Relaxed structures from a DFT study of Te on As's site at the Ga core of the 30° Shockley partial in GaAs (F-43m)

They can include metastable forms and reference structures, such as a clean host or a free molecule. Learned potentials proposed many of the starting structures, and made any amorphous part.

The defect in the dipole's cell (As287Ga288Te, charge +1), relaxed in r2SCAN:
576
Lattice="21.4436 -19.6645 0.9696 20.3312 19.6645 -0.8532 0 0 16.0337" pbc="T T T"
As 12.495 9.401 -0.355
Ga 28.722 10.226 -0.29
As 17.194 6.133 -0.182
As 24.147 6.126 -0.151
Ga 19.513 6.943 -0.15
Ga 26.451 6.944 -0.205
As 19.487 9.395 -0.163
As 26.425 9.392 -0.211
Ga 14.829 10.211 -0.231
Ga 21.803 10.209 -0.158
As 14.857 12.673 -0.204
Ga 24.114 13.479 -0.152
As 21.907 2.853 -0.069
Ga 17.258 3.682 -0.117
Ga 24.206 3.677 -0.09
As 21.805 12.663 -0.124
Ga 17.189 13.487 -0.132
As 24.138 15.932 -0.077
Ga 22.019 0.402 0.048
As 17.254 15.943 -0.047
Ga 19.586 16.778 -0.021
As 12.97 -0.458 0.142
Ga 15.214 0.413 0.054
Ga 28.86 0.498 0.093
Ga 12.988 -2.919 0.287
Ga 26.851 -2.881 0.264
As 29.29 -6.953 0.413
Ga 10.731 -6.305 0.468
Ga 31.627 -6.117 0.519
As 10.758 -3.897 0.475
As 31.662 -3.633 0.457
As 8.393 -7.007 0.593
Ga 6.101 -2.901 0.718
Ga 34.025 -2.809 0.865
As 6.142 -0.428 0.858
Ga 3.905 0.442 0.965
As 41.228 -0.423 1.096
Ga 38.942 0.414 1.157
As 4.221 2.884 1.203
As 34.163 -0.365 1.27
Ga 6.582 3.683 1.268
As 6.637 6.14 1.371
Ga 34.495 3.755 1.5
As 34.528 6.194 1.531
Ga 8.982 6.921 1.561
Ga 11.33 10.236 1.627
As 11.427 2.807 1.684
As 32.195 2.996 1.673
As 13.689 6.128 1.724
Ga 29.909 6.999 1.667
As 29.892 9.436 1.689
As 9.584 -0.623 1.763
Ga 13.742 3.672 1.799
As 27.616 6.151 1.793
Ga 16.016 6.944 1.807
As 16.001 9.401 1.786
As 22.959 9.392 1.842
Ga 18.325 10.213 1.838
Ga 25.268 10.205 1.802
As 25.262 12.655 1.833
As 18.43 2.857 1.912
As 25.373 2.859 1.916
Ga 20.739 3.673 1.923
Ga 27.661 3.703 1.871
As 20.677 6.125 1.862
Ga 22.987 6.941 1.854
As 18.34 12.669 1.874
Ga 20.66 13.488 1.892
As 30.05 -0.417 2.003
Ga 25.483 0.407 2.039
As 20.711 15.943 1.975
Ga 23.028 16.775 1.956
As 16.276 -0.416 2.115
As 23.196 -0.424 2.059
Ga 11.766 0.394 2.075
Ga 18.572 0.409 2.072
As 18.733 -16.787 2.203
Ga 21.046 -15.957 2.172
As 21.108 -13.502 2.249
As 21.039 -3.688 2.194
Ga 16.409 -2.868 2.218
Ga 23.348 -2.874 2.201
Ga 16.502 -12.666 2.308
Ga 23.428 -12.687 2.261
As 16.503 -10.218 2.332
As 23.448 -10.231 2.291
Ga 18.812 -9.405 2.29
Ga 25.773 -9.422 2.337
As 18.788 -6.954 2.274
As 25.763 -6.964 2.313
Ga 21.099 -6.141 2.261
As 14.117 -3.705 2.306
As 28.041 -3.693 2.304
Ga 14.157 -6.158 2.351
Ga 28.088 -6.153 2.389
Ga 9.557 -3.011 2.406
Ga 30.356 -2.844 2.351
Ga 32.182 0.661 2.38
As 30.449 -10.267 2.49
Ga 11.877 -9.439 2.463
As 11.863 -6.997 2.493
As 32.799 -6.953 2.555
Ga 7.234 -6.2 2.612
As 7.252 -3.757 2.668
Ga 7.496 0.412 2.745
Ga 35.139 -6.157 2.76
As 35.197 -3.697 2.848
Ga 37.554 -2.889 2.937
As 2.836 -0.425 2.973
Ga 0.554 0.421 3.032
As 37.794 -0.436 3.14
Ga 35.514 0.37 3.236
As 7.797 2.825 3.26
As 35.62 2.858 3.451
Ga 10.17 3.582 3.61
As 10.164 6.067 3.597
Ga 33.38 6.995 3.555
Ga 31.081 3.854 3.684
As 31.05 6.266 3.673
Ga 12.493 6.924 3.704
As 12.497 9.398 3.657
Ga 28.735 10.227 3.713
As 14.926 2.852 3.847
As 28.838 2.867 3.846
As 17.188 6.125 3.827
Ga 26.456 6.96 3.803
As 19.489 9.394 3.844
As 26.429 9.407 3.797
Ga 14.828 10.216 3.779
As 14.849 12.68 3.808
As 21.91 2.855 3.937
Ga 17.25 3.672 3.896
Ga 24.209 3.677 3.914
As 24.154 6.129 3.855
Ga 19.509 6.94 3.859
Ga 21.805 10.212 3.85
As 21.817 12.668 3.883
Ga 17.181 13.487 3.882
Ga 24.13 13.489 3.855
As 24.182 15.947 3.928
Ga 28.904 0.388 4.011
As 17.238 15.943 3.973
Ga 19.567 16.776 3.993
As 19.758 -0.418 4.069
As 26.622 -0.422 4.068
Ga 15.055 0.409 4.088
Ga 22.046 0.406 4.054
As 22.187 -16.783 4.169
Ga 17.583 -15.96 4.224
Ga 24.516 -15.954 4.183
As 17.576 -3.691 4.219
As 24.525 -3.695 4.228
Ga 19.875 -2.869 4.189
As 12.732 -0.437 4.198
As 17.641 -13.503 4.294
As 24.585 -13.499 4.269
Ga 19.952 -12.683 4.261
Ga 26.917 -12.689 4.334
As 19.966 -10.227 4.291
Ga 15.351 -9.41 4.349
Ga 22.282 -9.413 4.291
As 15.328 -6.963 4.339
As 22.264 -6.958 4.274
Ga 17.631 -6.142 4.28
Ga 24.583 -6.149 4.301
Ga 12.941 -2.885 4.299
Ga 26.837 -2.868 4.269
As 13.051 -10.237 4.434
As 26.95 -10.227 4.355
As 29.298 -6.94 4.418
As 31.66 -3.589 4.415
Ga 29.284 -9.416 4.466
Ga 10.672 -6.141 4.485
Ga 31.627 -6.076 4.511
As 10.638 -3.662 4.499
As 8.384 -6.991 4.6
Ga 6.171 -2.902 4.72
As 6.418 -0.439 4.816
Ga 34.045 -2.844 4.854
Ga 4.094 0.416 4.935
Ga 32.262 0.654 4.865
As 41.158 -0.424 5.124
Ga 38.874 0.418 5.194
As 4.251 2.872 5.201
As 34.385 -0.429 5.266
Ga 6.598 3.674 5.261
As 6.648 6.136 5.367
Ga 34.516 3.76 5.474
As 34.538 6.198 5.537
As 32.231 2.982 5.627
Ga 8.987 6.924 5.561
Ga 11.328 10.25 5.63
As 11.385 2.783 5.715
As 13.678 6.109 5.737
Ga 29.899 7.016 5.7
As 29.889 9.449 5.709
Ga 13.722 3.647 5.817
Ga 27.661 3.695 5.826
As 27.614 6.148 5.796
Ga 16.008 6.934 5.816
As 15.998 9.393 5.792
As 22.958 9.39 5.85
Ga 18.325 10.207 5.846
Ga 25.265 10.205 5.811
As 25.256 12.652 5.848
As 18.435 2.858 5.918
As 25.37 2.86 5.921
Ga 20.742 3.675 5.929
As 20.678 6.126 5.869
Ga 22.988 6.94 5.858
As 18.344 12.664 5.878
Ga 20.664 13.487 5.895
Ga 23.036 16.781 5.949
As 30.251 -0.35 5.957
Ga 18.587 0.409 6.045
As 20.72 15.943 5.972
As 16.299 -0.422 6.062
As 23.188 -0.422 6.081
Ga 25.473 0.408 6.054
As 18.721 -16.785 6.213
Ga 21.037 -15.954 6.183
As 21.037 -3.688 6.209
Ga 16.41 -2.873 6.212
Ga 23.344 -2.872 6.21
As 21.104 -13.499 6.258
Ga 16.508 -12.662 6.313
Ga 23.423 -12.678 6.271
As 16.506 -10.214 6.345
As 23.451 -10.222 6.299
Ga 18.814 -9.403 6.301
Ga 25.777 -9.411 6.346
As 18.788 -6.952 6.289
As 25.775 -6.951 6.319
Ga 14.162 -6.16 6.345
Ga 21.098 -6.14 6.272
As 14.119 -3.709 6.285
As 28.073 -3.662 6.297
Ga 30.397 -2.786 6.331
Ga 11.626 0.383 6.272
Ga 11.878 -9.44 6.437
As 11.866 -7 6.434
Ga 28.102 -6.127 6.391
As 30.451 -10.263 6.495
As 32.791 -6.936 6.553
Ga 7.228 -6.212 6.63
Ga 9.524 -3.009 6.624
As 7.226 -3.773 6.713
Ga 35.132 -6.151 6.778
As 35.18 -3.691 6.875
As 2.876 -0.417 6.911
Ga 7.352 0.433 6.946
Ga 37.533 -2.878 6.955
Ga 0.589 0.422 6.986
As 37.72 -0.418 7.194
As 9.517 -0.616 7.255
Ga 35.432 0.45 7.313
As 7.759 2.852 7.288
As 35.609 2.906 7.466
Ga 10.148 3.6 7.632
Ga 31.08 3.752 7.649
As 10.155 6.079 7.608
Ga 33.376 7.002 7.559
As 31.07 6.197 7.666
Ga 12.489 6.928 7.71
As 12.496 9.402 7.658
Ga 28.721 10.23 7.725
As 28.812 2.898 7.834
As 17.194 6.133 7.835
Ga 26.449 6.95 7.804
As 26.424 9.397 7.804
Ga 14.83 10.212 7.785
As 14.857 12.674 7.811
Ga 28.991 0.455 7.897
As 14.947 2.851 7.854
As 21.908 2.854 7.947
Ga 17.258 3.683 7.901
Ga 24.209 3.677 7.917
As 24.147 6.128 7.864
Ga 19.513 6.944 7.867
As 19.488 9.396 7.854
Ga 21.803 10.21 7.859
As 21.805 12.663 7.894
Ga 17.19 13.486 7.884
Ga 24.114 13.48 7.866
As 24.138 15.933 7.94
As 26.698 -0.407 8.037
As 17.255 15.942 7.968
Ga 19.587 16.778 7.995
As 19.719 -0.415 8.085
Ga 15.213 0.413 8.072
Ga 22.017 0.403 8.064
As 22.196 -16.783 8.168
Ga 17.588 -15.953 8.238
Ga 24.525 -15.956 8.18
As 17.561 -3.685 8.23
As 24.539 -3.685 8.231
Ga 19.864 -2.866 8.198
As 12.969 -0.457 8.159
As 17.642 -13.497 8.304
As 24.589 -13.501 8.268
Ga 19.954 -12.68 8.272
Ga 26.923 -12.698 8.335
As 19.971 -10.224 8.3
Ga 22.287 -9.409 8.3
As 22.272 -6.954 8.282
Ga 17.62 -6.138 8.29
Ga 24.591 -6.141 8.306
Ga 12.988 -2.918 8.304
Ga 26.854 -2.857 8.255
As 13.031 -10.215 8.442
As 26.952 -10.233 8.36
Ga 15.341 -9.407 8.357
As 15.314 -6.957 8.351
As 29.295 -6.941 8.423
As 31.645 -3.588 8.422
Ga 29.284 -9.418 8.471
Ga 10.731 -6.304 8.484
Ga 31.623 -6.075 8.517
As 10.758 -3.896 8.492
As 8.392 -7.003 8.61
Ga 6.101 -2.901 8.736
Ga 34.005 -2.816 8.872
As 6.142 -0.428 8.875
Ga 3.904 0.442 8.982
As 41.235 -0.423 9.11
Ga 38.951 0.416 9.165
As 4.221 2.884 9.219
As 34.196 -0.371 9.276
Ga 6.582 3.684 9.284
As 6.637 6.141 9.387
Ga 34.505 3.759 9.505
As 34.532 6.198 9.544
Ga 8.982 6.924 9.576
Ga 11.33 10.241 9.636
As 11.427 2.807 9.701
As 32.195 3.025 9.66
As 13.689 6.128 9.74
Ga 29.907 7.009 9.677
As 29.892 9.444 9.705
As 9.583 -0.623 9.781
Ga 13.742 3.673 9.816
Ga 27.663 3.709 9.844
As 27.617 6.156 9.8
Ga 16.016 6.945 9.824
As 16 9.401 9.803
Ga 25.268 10.206 9.819
As 30.067 -0.413 9.941
As 18.43 2.858 9.929
As 25.377 2.862 9.926
Ga 20.739 3.675 9.937
As 20.677 6.126 9.879
Ga 22.987 6.941 9.868
As 22.96 9.392 9.859
Ga 18.325 10.214 9.856
As 18.34 12.67 9.892
As 25.263 12.655 9.851
Ga 20.66 13.488 9.909
Ga 25.502 0.41 10.018
As 20.711 15.943 9.992
Ga 23.027 16.775 9.974
As 16.276 -0.416 10.132
As 23.21 -0.42 10.066
Ga 11.766 0.394 10.093
Ga 18.572 0.41 10.088
As 18.736 -16.786 10.217
Ga 21.048 -15.955 10.188
As 21.044 -3.685 10.211
Ga 16.409 -2.867 10.235
Ga 23.354 -2.87 10.213
As 21.109 -13.501 10.265
Ga 16.505 -12.663 10.323
Ga 23.429 -12.685 10.278
As 16.505 -10.215 10.348
As 23.451 -10.228 10.307
Ga 18.815 -9.403 10.306
As 18.791 -6.951 10.291
As 25.768 -6.959 10.327
Ga 21.102 -6.138 10.276
As 14.117 -3.703 10.324
As 28.049 -3.685 10.302
Ga 30.365 -2.838 10.346
Ga 32.194 0.675 10.276
Ga 25.775 -9.419 10.352
Ga 14.158 -6.156 10.367
Ga 28.093 -6.146 10.4
Ga 9.557 -3.011 10.424
As 30.45 -10.264 10.504
Ga 11.878 -9.435 10.478
As 11.863 -6.995 10.51
As 32.799 -6.947 10.551
Ga 7.234 -6.2 10.63
As 7.252 -3.756 10.685
Ga 35.139 -6.155 10.774
Ga 7.495 0.412 10.762
As 35.194 -3.695 10.856
Ga 37.554 -2.891 10.951
As 2.836 -0.425 10.991
Ga 0.554 0.421 11.05
As 37.816 -0.438 11.152
Ga 35.544 0.369 11.24
As 7.797 2.825 11.277
As 35.623 2.86 11.464
Ga 10.17 3.583 11.627
As 10.164 6.068 11.613
Ga 33.387 7 11.568
Ga 31.101 3.872 11.682
As 31.053 6.28 11.685
Ga 12.492 6.925 11.719
As 12.495 9.4 11.669
Ga 28.736 10.227 11.732
Ga 28.84 0.478 11.836
As 28.838 2.924 11.847
As 17.188 6.126 11.844
Ga 26.459 6.955 11.815
As 26.431 9.404 11.813
Ga 14.826 10.217 11.795
As 14.847 12.681 11.824
As 14.926 2.853 11.864
Ga 17.25 3.672 11.913
Ga 24.209 3.68 11.92
As 24.155 6.131 11.87
Ga 19.509 6.94 11.876
As 19.488 9.395 11.861
Ga 21.805 10.212 11.867
As 21.816 12.668 11.901
Ga 17.18 13.488 11.899
Ga 24.13 13.488 11.872
As 24.182 15.946 11.945
As 21.912 2.856 11.951
As 17.236 15.944 11.99
Ga 19.565 16.776 12.01
As 19.763 -0.417 12.083
As 26.615 -0.423 12.072
Ga 15.056 0.409 12.105
Ga 22.053 0.407 12.061
As 22.186 -16.782 12.187
Ga 17.588 -15.958 12.239
Ga 24.515 -15.954 12.2
As 17.578 -3.689 12.236
As 24.534 -3.691 12.244
Ga 19.878 -2.868 12.205
As 12.732 -0.437 12.215
As 17.644 -13.5 12.31
As 24.585 -13.5 12.285
Ga 19.955 -12.681 12.278
As 19.968 -10.225 12.308
Ga 22.284 -9.411 12.307
As 22.267 -6.955 12.29
Ga 17.633 -6.14 12.296
Ga 24.587 -6.148 12.315
Ga 12.941 -2.885 12.316
Ga 26.853 -2.873 12.267
Ga 26.917 -12.691 12.35
As 13.053 -10.233 12.449
As 26.95 -10.229 12.371
Ga 15.354 -9.407 12.364
As 15.33 -6.96 12.356
As 29.298 -6.944 12.431
As 31.671 -3.611 12.417
Ga 29.284 -9.42 12.481
Ga 10.672 -6.141 12.502
Ga 31.636 -6.101 12.518
As 10.638 -3.662 12.516
As 8.384 -6.992 12.619
Ga 6.17 -2.903 12.737
Ga 32.426 0.754 12.724
As 6.418 -0.439 12.833
Ga 34.052 -2.855 12.869
Ga 4.092 0.415 12.953
As 41.157 -0.424 13.143
Ga 38.873 0.419 13.217
As 4.25 2.872 13.218
As 34.431 -0.441 13.279
Ga 6.598 3.673 13.278
As 6.647 6.134 13.384
Ga 34.532 3.775 13.491
As 32.241 3.009 13.638
As 34.542 6.209 13.553
Ga 8.987 6.922 13.578
Ga 11.329 10.242 13.647
As 11.385 2.783 13.732
Ga 29.904 7.009 13.721
As 29.89 9.444 13.727
Ga 13.722 3.648 13.833
Ga 27.648 3.696 13.85
As 13.677 6.111 13.753
As 27.615 6.147 13.815
Ga 16.008 6.935 13.832
As 15.997 9.394 13.809
Ga 25.267 10.201 13.829
As 18.436 2.858 13.934
As 25.361 2.865 13.937
Ga 20.744 3.674 13.945
As 20.679 6.125 13.886
Ga 22.989 6.939 13.875
As 22.959 9.389 13.867
Ga 18.324 10.208 13.862
As 25.257 12.649 13.865
As 18.343 12.664 13.895
Ga 20.663 13.487 13.912
Te 30.27 -0.352 14.006
As 20.718 15.943 13.989
Ga 23.035 16.781 13.966
As 16.301 -0.422 14.078
As 23.187 -0.423 14.093
Ga 18.59 0.409 14.06
Ga 25.466 0.419 14.061
As 18.718 -16.784 14.232
Ga 21.036 -15.955 14.201
As 21.04 -3.687 14.225
Ga 16.411 -2.873 14.228
Ga 23.348 -2.874 14.226
As 21.102 -13.5 14.276
Ga 16.514 -12.657 14.33
Ga 23.422 -12.681 14.288
As 23.448 -10.225 14.316
Ga 18.816 -9.401 14.318
As 18.789 -6.95 14.305
As 25.766 -6.961 14.337
Ga 21.1 -6.14 14.289
As 14.12 -3.709 14.301
As 28.052 -3.689 14.322
Ga 11.626 0.383 14.289
As 16.508 -10.211 14.361
Ga 25.774 -9.42 14.363
Ga 14.162 -6.161 14.361
Ga 28.094 -6.157 14.411
Ga 30.421 -3.017 14.401
As 30.451 -10.266 14.511
Ga 11.878 -9.442 14.454
As 11.866 -7.002 14.451
As 32.792 -6.945 14.572
Ga 7.228 -6.213 14.648
Ga 9.524 -3.009 14.641
As 7.226 -3.774 14.731
Ga 35.132 -6.155 14.796
As 35.18 -3.693 14.896
As 2.874 -0.417 14.929
Ga 37.534 -2.876 14.974
Ga 0.586 0.421 15.006
Ga 7.352 0.433 14.963
As 37.712 -0.416 15.216
As 9.517 -0.617 15.271
As 7.759 2.851 15.305
Ga 35.424 0.457 15.354
As 35.604 2.911 15.49
Ga 10.148 3.6 15.649
As 10.155 6.079 15.625
Ga 33.375 6.997 15.579
Ga 31.09 3.726 15.697
As 31.071 6.178 15.686
Ga 12.489 6.928 15.728
As 14.947 2.851 15.87
As 28.799 2.917 15.871
As 19.721 -0.416 16.1
As 26.63 -0.432 16.069
As 22.194 -16.784 16.186
Ga 24.523 -15.957 16.198
As 17.561 -3.686 16.246
Ga 19.864 -2.867 16.215
Ga 17.587 -15.953 16.259
As 17.641 -13.497 16.323
As 24.587 -13.503 16.285
Ga 19.953 -12.681 16.29
As 19.969 -10.226 16.317
Ga 22.285 -9.412 16.318
As 22.268 -6.957 16.299
Ga 17.62 -6.139 16.307
Ga 24.587 -6.149 16.326
As 24.532 -3.693 16.25
Ga 26.922 -12.703 16.352
As 26.949 -10.239 16.378
Ga 15.339 -9.41 16.374
As 15.313 -6.959 16.368
As 13.029 -10.219 16.459
Ga 29.282 -9.428 16.49
